Relaxed surfaces of YCuGa3 (I-4m2)

Miller indices refer to the conventional cell with roughly a = 4.0 Å, c = 10.7 Å. A slab's termination, or an adsorbate's site, needn't be the most stable one. Unless it was free, the lattice is the bulk crystal's, which may come from another functional.

A (112) slab with S added as an adsorbate (3 Cu, 9 Ga, 1 S and 3 Y atoms), relaxed in RPBE with the first 9 atoms held:
16
Lattice="5.8435 0 0 0 6.1752 0 0 0 21.6167" pbc="T T F"
Ga 0.04 3.692 6.419
Ga 4.046 1.859 6.496
Cu 1.581 1.87 7.015
Ga 5.8 6.158 7.146
Y 2.907 4.914 7.153
Ga 3.076 2.258 8.984
Ga 1.326 0.323 9.558
Cu 4.6 0.323 9.558
Y 0.071 3.41 9.558
Ga 3.12 4.566 10.174
Ga 5.717 0.885 11.861
Cu 1.425 5.187 11.896
Y 2.888 2.121 12.109
Ga 3.75 5.436 12.746
Ga 0.157 3.304 12.826
S 4.099 3.543 14.134

A (112) slab with S added as an adsorbate (3 Cu, 9 Ga, 1 S and 3 Y atoms), relaxed in RPBE with the first 9 atoms held:
16
Lattice="5.8435 0 0 0 6.1752 0 0 0 21.6167" pbc="T T F"
Ga 0.04 3.692 6.419
Ga 4.046 1.859 6.496
Cu 1.581 1.87 7.015
Ga 5.8 6.158 7.146
Y 2.907 4.914 7.153
Ga 3.076 2.258 8.984
Ga 1.326 0.323 9.558
Cu 4.6 0.323 9.558
Y 0.071 3.41 9.558
Ga 2.999 4.56 10.122
Ga 0.001 0.955 11.791
Y 2.828 2.168 12.154
Cu 1.604 5.195 12.18
Ga 4.107 5.343 12.385
Ga 5.666 3.336 12.814
S 1.713 3.678 14.052

A (112) slab (3 Cu, 9 Ga and 3 Y atoms), relaxed in RPBE with the first 9 atoms held:
15
Lattice="5.8435 0 0 0 6.1752 0 0 0 21.6167" pbc="T T F"
Ga 0.04 3.692 6.419
Ga 4.046 1.859 6.496
Cu 1.581 1.87 7.015
Ga 5.8 6.158 7.146
Y 2.907 4.914 7.153
Ga 3.076 2.258 8.984
Ga 1.326 0.323 9.558
Cu 4.6 0.323 9.558
Y 0.071 3.41 9.558
Ga 3.071 4.566 10.143
Ga 5.782 0.696 11.984
Y 2.889 1.919 11.97
Cu 1.56 4.994 12.102
Ga 4.008 4.988 12.643
Ga 0.025 3.17 12.71
